Relaxed structures: Fm-3m ThO2(110) on Cmc21 Ge2ON2(100)

4 cells of ThO2(110) on 3 of Ge2ON2(100), with [001] along [010]; the film is strained by +2.8% and −3.0% in the plane and +0.7% along its normal. The learned potential PET-MAD placed the film on the substrate, for up to three pairs of terminations. DFT then relaxed up to 6 Å on each side of the interface, with the rest of the substrate held and the rest of the film rigid, and the same atoms of each slab alone.

The interface (48 Ge, 48 N, 104 O and 40 Th atoms), relaxed in r2SCAN+rVV10:
240
Lattice="0 5.7468 0 -15.3273 0 0 0 0 51.84" pbc="T T F"
O -14.892 4.367 6.539
O -9.783 4.367 6.539
O -4.674 4.367 6.539
Ge -15.249 4.793 8.08
Ge -10.14 4.793 8.08
Ge -5.031 4.793 8.08
N -14.54 0.758 8.624
N -9.431 0.758 8.624
N -4.322 0.758 8.624
N -11.94 5.006 8.627
N -6.83 5.006 8.627
N -1.721 5.006 8.627
Ge -12.791 0.788 8.685
Ge -7.682 0.788 8.685
Ge -2.573 0.788 8.685
N -11.944 2.188 9.335
N -6.835 2.188 9.335
N -1.725 2.188 9.335
N -14.56 3.687 9.47
N -9.451 3.687 9.47
N -4.342 3.687 9.47
Ge -15.271 2.041 9.712
Ge -10.162 2.041 9.712
Ge -5.053 2.041 9.712
Ge -12.773 3.785 9.709
Ge -7.664 3.785 9.709
Ge -2.554 3.785 9.709
O -14.924 1.449 11.331
O -9.814 1.449 11.331
O -4.705 1.449 11.331
O -12.313 4.27 11.335
O -7.204 4.27 11.335
O -2.095 4.27 11.335
Ge -15.311 1.98 12.961
Ge -10.202 1.98 12.961
Ge -5.093 1.98 12.961
Ge -12.757 3.767 12.961
Ge -7.648 3.767 12.961
Ge -2.538 3.767 12.961
N -11.995 2.127 13.249
N -6.886 2.127 13.249
N -1.777 2.127 13.249
N -14.55 3.62 13.249
N -9.441 3.62 13.249
N -4.332 3.62 13.249
N -14.55 0.747 14.082
N -9.441 0.747 14.082
N -4.332 0.747 14.082
N -11.995 5 14.082
N -6.886 5 14.082
N -1.777 5 14.082
Ge -12.757 0.894 14.369
Ge -7.648 0.894 14.369
Ge -2.538 0.894 14.369
Ge -15.311 4.853 14.369
Ge -10.202 4.853 14.369
Ge -5.093 4.853 14.369
O -12.311 1.419 15.991
O -7.202 1.419 15.991
O -2.093 1.419 15.991
O -14.866 4.328 15.991
O -9.757 4.328 15.991
O -4.647 4.328 15.991
Ge -12.757 0.894 17.612
Ge -7.648 0.894 17.612
Ge -2.538 0.894 17.612
Ge -15.311 4.853 17.612
Ge -10.202 4.853 17.612
Ge -5.093 4.853 17.612
N -14.55 0.747 17.9
N -9.441 0.747 17.9
N -4.332 0.747 17.9
N -11.995 5 17.9
N -6.886 5 17.9
N -1.777 5 17.9
N -11.995 2.127 18.732
N -6.886 2.127 18.732
N -1.777 2.127 18.732
N -14.55 3.62 18.732
N -9.441 3.62 18.732
N -4.332 3.62 18.732
Ge -15.311 1.98 19.02
Ge -10.202 1.98 19.02
Ge -5.093 1.98 19.02
Ge -12.757 3.767 19.02
Ge -7.648 3.767 19.02
Ge -2.538 3.767 19.02
O -9.723 1.442 20.615
O -4.644 1.439 20.639
O -14.836 1.492 20.638
O -2.099 4.262 20.646
O -12.379 4.3 20.655
O -7.27 4.282 20.657
Ge -10.189 1.926 22.229
Ge -12.754 3.644 22.24
Ge -2.635 3.671 22.23
Ge -5.057 1.875 22.317
Ge -0.061 1.913 22.252
Ge -7.496 3.721 22.314
N -11.994 2.012 22.41
N -6.861 2.035 22.545
N -1.839 2.029 22.461
N -9.341 3.497 22.634
N -4.391 3.576 22.589
N -14.517 3.479 22.678
N -14.51 0.639 23.245
N -9.424 0.663 23.28
N -11.994 4.904 23.338
Ge -10.232 4.867 23.265
N -1.814 4.917 23.323
Ge -0.071 4.869 23.327
N -6.825 4.983 23.414
N -4.301 0.696 23.514
Ge -12.726 0.855 23.684
Ge -7.611 0.856 23.773
Ge -2.501 0.88 23.806
Ge -5.049 4.733 24.041
O -1.623 1.262 25.199
O -12.376 1.418 25.21
O -7.649 1.427 25.35
Th -1.029 1.256 27.527
O -14.43 2.617 27.523
O -10.542 2.624 27.539
O -14.424 5.633 27.469
O -10.536 5.638 27.489
Th -12.483 1.264 27.557
Th -8.622 1.269 27.561
O -2.968 2.608 27.582
O -6.696 5.619 27.609
O -2.97 5.624 27.555
Th -4.838 1.248 27.658
O -6.69 2.615 27.676
Th -14.412 4.126 29.362
Th -10.57 4.131 29.374
Th -2.908 4.121 29.414
O -12.492 5.572 29.445
O -1 5.577 29.442
O -12.492 2.689 29.46
O -8.661 2.684 29.488
O -4.809 2.66 29.529
O -1.003 2.679 29.459
Th -6.741 4.127 29.452
O -8.656 5.585 29.471
O -4.817 5.591 29.515
O -14.408 2.696 31.444
O -14.408 5.551 31.442
O -10.58 5.553 31.449
Th -12.493 1.253 31.464
Th -8.668 1.253 31.475
Th -4.82 1.251 31.502
Th -0.989 1.251 31.465
O -10.581 2.697 31.453
O -6.746 2.695 31.474
O -2.899 2.695 31.47
O -2.899 5.548 31.464
O -6.747 5.553 31.474
O -12.491 2.671 33.443
O -8.659 2.671 33.443
O -4.828 2.671 33.443
O -0.996 2.671 33.443
Th -14.407 4.122 33.443
Th -10.575 4.122 33.443
Th -6.744 4.122 33.443
Th -2.912 4.122 33.443
O -12.492 5.574 33.442
O -8.66 5.574 33.442
O -4.828 5.574 33.442
O -0.996 5.574 33.442
Th -12.491 1.249 35.433
Th -8.659 1.249 35.433
Th -4.828 1.249 35.433
Th -0.996 1.249 35.433
O -14.408 2.7 35.433
O -10.576 2.7 35.433
O -6.744 2.7 35.433
O -2.912 2.7 35.433
O -14.407 5.544 35.433
O -10.575 5.544 35.433
O -6.744 5.544 35.433
O -2.912 5.544 35.433
O -12.491 2.671 37.424
O -8.659 2.671 37.424
O -4.828 2.671 37.424
O -0.996 2.671 37.424
Th -14.407 4.122 37.424
Th -10.575 4.122 37.424
Th -6.744 4.122 37.424
Th -2.912 4.122 37.424
O -12.492 5.574 37.424
O -8.66 5.574 37.424
O -4.828 5.574 37.424
O -0.996 5.574 37.424
Th -12.491 1.249 39.415
Th -8.659 1.249 39.415
Th -4.828 1.249 39.415
Th -0.996 1.249 39.415
O -14.408 2.7 39.415
O -10.576 2.7 39.415
O -6.744 2.7 39.415
O -2.912 2.7 39.415
O -14.407 5.544 39.415
O -10.575 5.544 39.415
O -6.744 5.544 39.415
O -2.912 5.544 39.415
O -12.491 2.667 41.399
O -8.659 2.667 41.399
O -4.827 2.667 41.399
O -0.996 2.667 41.399
Th -14.404 4.12 41.377
Th -10.572 4.12 41.377
Th -6.74 4.12 41.377
Th -2.908 4.12 41.377
O -12.491 5.568 41.401
O -8.659 5.568 41.401
O -4.828 5.568 41.401
O -0.996 5.568 41.401
O -14.403 2.71 43.377
O -10.571 2.71 43.377
O -6.739 2.71 43.377
O -2.907 2.71 43.377
O -14.405 5.52 43.376
O -10.573 5.52 43.376
O -6.742 5.52 43.376
O -2.91 5.52 43.376
Th -12.487 1.244 43.522
Th -8.656 1.244 43.522
Th -4.824 1.244 43.522
Th -0.992 1.244 43.522
Th -14.402 4.115 45.181
Th -10.57 4.115 45.181
Th -6.738 4.115 45.181
Th -2.906 4.115 45.181
O -12.492 2.756 45.31
O -8.661 2.756 45.31
O -4.829 2.756 45.31
O -0.997 2.756 45.31
O -12.493 5.472 45.307
O -8.662 5.472 45.307
O -4.83 5.472 45.307
O -0.998 5.472 45.307

The strained slab of Fm-3m ThO2(110) alone (80 O and 40 Th atoms), relaxed in r2SCAN+rVV10:
120
Lattice="0 5.7468 0 -15.3273 0 0 0 0 32" pbc="T T F"
O -14.43 2.522 7.108
O -10.598 2.521 7.109
O -6.765 2.522 7.108
O -2.934 2.522 7.108
O -14.43 5.568 7.108
O -10.598 5.569 7.109
O -6.765 5.568 7.108
O -2.934 5.567 7.108
Th -12.514 1.172 7.229
Th -8.681 1.172 7.229
Th -4.849 1.172 7.229
Th -1.018 1.172 7.229
Th -14.429 4.045 8.948
Th -10.597 4.045 8.948
Th -6.766 4.045 8.948
Th -2.934 4.045 8.948
O -12.513 2.588 9.048
O -8.682 2.588 9.048
O -4.85 2.588 9.047
O -1.018 2.588 9.047
O -12.513 5.502 9.048
O -8.682 5.502 9.048
O -4.85 5.502 9.047
O -1.018 5.502 9.048
O -14.429 2.619 11.027
O -10.598 2.619 11.027
O -6.766 2.619 11.027
O -2.934 2.619 11.027
O -14.429 5.472 11.027
O -10.598 5.472 11.027
O -6.766 5.472 11.027
O -2.934 5.472 11.027
Th -12.514 1.172 11.064
Th -8.682 1.172 11.064
Th -4.85 1.172 11.064
Th -1.018 1.172 11.064
O -12.513 2.594 13.014
O -8.681 2.594 13.014
O -4.85 2.594 13.014
O -1.018 2.594 13.014
Th -14.429 4.046 13.014
Th -10.597 4.046 13.014
Th -6.766 4.046 13.014
Th -2.934 4.046 13.014
O -12.514 5.497 13.014
O -8.682 5.497 13.014
O -4.85 5.497 13.014
O -1.018 5.497 13.014
Th -12.513 1.172 15.005
Th -8.681 1.172 15.005
Th -4.85 1.172 15.005
Th -1.018 1.172 15.005
O -14.43 2.624 15.005
O -10.598 2.624 15.005
O -6.766 2.624 15.005
O -2.934 2.624 15.005
O -14.429 5.468 15.005
O -10.597 5.468 15.005
O -6.766 5.468 15.005
O -2.934 5.468 15.005
O -12.513 2.594 16.995
O -8.681 2.594 16.995
O -4.85 2.594 16.995
O -1.018 2.594 16.995
Th -14.429 4.046 16.995
Th -10.597 4.046 16.995
Th -6.766 4.046 16.995
Th -2.934 4.046 16.995
O -12.514 5.497 16.995
O -8.682 5.497 16.995
O -4.85 5.497 16.995
O -1.018 5.497 16.995
Th -12.513 1.172 18.986
Th -8.681 1.172 18.986
Th -4.85 1.172 18.986
Th -1.018 1.172 18.986
O -14.43 2.624 18.986
O -10.598 2.624 18.986
O -6.766 2.624 18.986
O -2.934 2.624 18.986
O -14.429 5.468 18.986
O -10.597 5.468 18.986
O -6.766 5.468 18.986
O -2.934 5.468 18.986
Th -14.426 4.044 20.948
Th -10.594 4.044 20.948
Th -6.762 4.044 20.948
Th -2.93 4.044 20.948
O -12.513 2.591 20.971
O -8.681 2.591 20.971
O -4.849 2.591 20.971
O -1.018 2.591 20.971
O -12.513 5.492 20.972
O -8.681 5.492 20.972
O -4.85 5.492 20.972
O -1.018 5.492 20.972
O -14.425 2.634 22.948
O -10.593 2.634 22.948
O -6.761 2.634 22.948
O -2.929 2.634 22.948
O -14.427 5.444 22.948
O -10.595 5.444 22.948
O -6.763 5.444 22.948
O -2.932 5.444 22.948
Th -12.509 1.167 23.093
Th -8.678 1.167 23.093
Th -4.846 1.167 23.093
Th -1.014 1.167 23.093
Th -14.424 4.039 24.753
Th -10.592 4.039 24.753
Th -6.76 4.039 24.753
Th -2.928 4.039 24.753
O -12.514 2.68 24.882
O -8.683 2.68 24.882
O -4.851 2.68 24.882
O -1.019 2.68 24.882
O -12.515 5.396 24.878
O -8.684 5.396 24.878
O -4.852 5.396 24.878
O -1.02 5.396 24.878
